Relaxed crystal structures

Ba2CaCuCr2F14 (C2/c), relaxed in r2SCAN+U:
{"group": "C2/c", "cell": {"a": 13.794, "b": 5.328, "c": 14.718, "beta": 91.51}, "sites": [["Ba", "8f", 0.1899, 0.4346, 0.1207], ["Ca", "4e", 0, 0.9204, 0.25], ["Cu", "4a", 0, 0, 0], ["Cr", "8f", 0.121, 0.4785, 0.3757], ["F", "8f", 0.0089, 0.4305, 0.6556], ["F", "8f", 0.0542, 0.0617, 0.1155], ["F", "8f", 0.0854, 0.2911, 0.4815], ["F", "8f", 0.1224, 0.2016, 0.2932], ["F", "8f", 0.1339, 0.2335, 0.9536], ["F", "8f", 0.1595, 0.3053, 0.778], ["F", "8f", 0.2476, 0.0841, 0.5935]]}

Cu2CrF9 (P-3c1), relaxed in r2SCAN+U:
{"group": "P-3c1", "cell": {"a": 4.829, "c": 13.121}, "sites": [["Cr", "2b", 0, 0, 0], ["Cu", "4d", "1/3", "2/3", 0.167], ["F", "6f", 0.6331, 0, 0.25], ["F", "12g", 0.3044, 0.3315, 0.5825]]}

Cu2CrF9 (C2/c), relaxed in r2SCAN+U:
{"group": "C2/c", "cell": {"a": 9.182, "b": 4.828, "c": 11.975, "beta": 93.74}, "sites": [["Cr", "4a", 0, 0, 0], ["Cu", "8f", 0.3333, -0.001, 0.1667], ["F", "8f", 0.9404, 0.8218, 0.1287], ["F", "8f", 0.8941, 0.3183, 0.0362], ["F", "8f", 0.8342, 0.8611, 0.9181], ["F", "8f", 0.7279, 0.1841, 0.2054], ["F", "4e", 0, 0.3669, 0.25]]}

Cu4CrF15 (C2/c), relaxed in r2SCAN+U:
{"group": "C2/c", "cell": {"a": 9.156, "b": 4.839, "c": 21.253, "beta": 110.21}, "sites": [["Cr", "4a", 0, 0, 0], ["Cu", "8f", 0.9, 0.4995, 0.1002], ["Cu", "8f", 0.8001, -0.0003, 0.2002], ["F", "8f", 0.9915, 0.8219, 0.0771], ["F", "8f", 0.9087, 0.3177, 0.022], ["F", "8f", 0.8014, 0.8621, 0.9509], ["F", "8f", 0.81, 0.1845, 0.1237], ["F", "8f", 0.8887, 0.6853, 0.1763], ["F", "8f", 0.1006, 0.369, 0.1497], ["F", "8f", 0.7892, 0.8151, 0.2762], ["F", "4e", 0, 0.1309, 0.25]]}

Cu3CrF12 (P21/m), relaxed in r2SCAN+U:
{"group": "P2_1/m", "cell": {"a": 7.215, "b": 7.236, "c": 7.215, "beta": 89.85}, "sites": [["Cr", "2a", 0, 0, 0], ["Cu", "2b", 0.5, 0, 0], ["Cu", "2c", 0, 0, 0.5], ["Cu", "2d", 0.5, 0, 0.5], ["F", "2e", 0.0605, 0.25, 0.952], ["F", "2e", 0.4431, 0.25, 0.9587], ["F", "2e", 0.0514, 0.25, 0.5499], ["F", "2e", 0.4472, 0.25, 0.5451], ["F", "4f", 0.7538, 0.0514, 0.9383], ["F", "4f", 0.7499, 0.0427, 0.557], ["F", "4f", 0.0519, 0.9394, 0.7535], ["F", "4f", 0.4502, 0.9476, 0.7502]]}

Cu3CrF12 (R-3), relaxed in r2SCAN+U:
{"group": "R-3", "cell": {"a": 10.183, "c": 6.269}, "sites": [["Cu", "9d", 0.5, 0, 0.5], ["Cr", "3b", 0, 0, 0.5], ["F", "18f", 0.0242, 0.1608, 0.6708], ["F", "18f", 0.0344, 0.2629, 0.068]]}

Cu3CrF12 (C2/c), relaxed in r2SCAN+U:
{"group": "C2/c", "cell": {"a": 10.158, "b": 10.194, "c": 7.168, "beta": 90.01}, "sites": [["Cr", "4c", 0.25, 0.25, 0], ["Cu", "4d", 0.25, 0.25, 0.5], ["Cu", "4a", 0, 0, 0], ["Cu", "4b", 0, 0.5, 0], ["F", "8f", 0.3413, 0.4051, 0.9512], ["F", "8f", 0.1014, 0.3475, 0.0684], ["F", "8f", 0.3091, 0.2514, 0.2465], ["F", "8f", 0.3987, 0.3514, 0.5643], ["F", "8f", 0.1542, 0.404, 0.4561], ["F", "4e", 0, 0.9458, 0.25], ["F", "4e", 0, 0.5543, 0.25]]}

Cu3CrF12 (R-3c), relaxed in r2SCAN+U:
{"group": "R-3c", "cell": {"a": 9.666, "c": 13.098}, "sites": [["Cr", "6b", 0, 0, 0], ["Cu", "18d", 0.5, 0, 0], ["F", "18e", 0.1845, 0, 0.25], ["F", "18e", 0.6841, 0, 0.25], ["F", "36f", 0.1818, 0.5029, 0.2491]]}

Cu3CrF12 (P21/c), relaxed in r2SCAN+U:
{"group": "P2_1/n", "cell": {"a": 7.131, "b": 7.164, "c": 7.132, "beta": 93.08}, "sites": [["Cr", "2a", 0, 0, 0], ["Cu", "2d", 0, 0, 0.5], ["Cu", "2c", 0.5, 0, 0.5], ["Cu", "2b", 0.5, 0, 0], ["F", "4e", 0.7499, 0.9376, 0.9374], ["F", "4e", 0.0485, 0.7539, 0.0764], ["F", "4e", 0.9359, 0.0609, 0.2428], ["F", "4e", 0.7466, 0.5567, 0.9402], ["F", "4e", 0.9411, 0.4424, 0.2467], ["F", "4e", 0.428, 0.75, 0.9552]]}
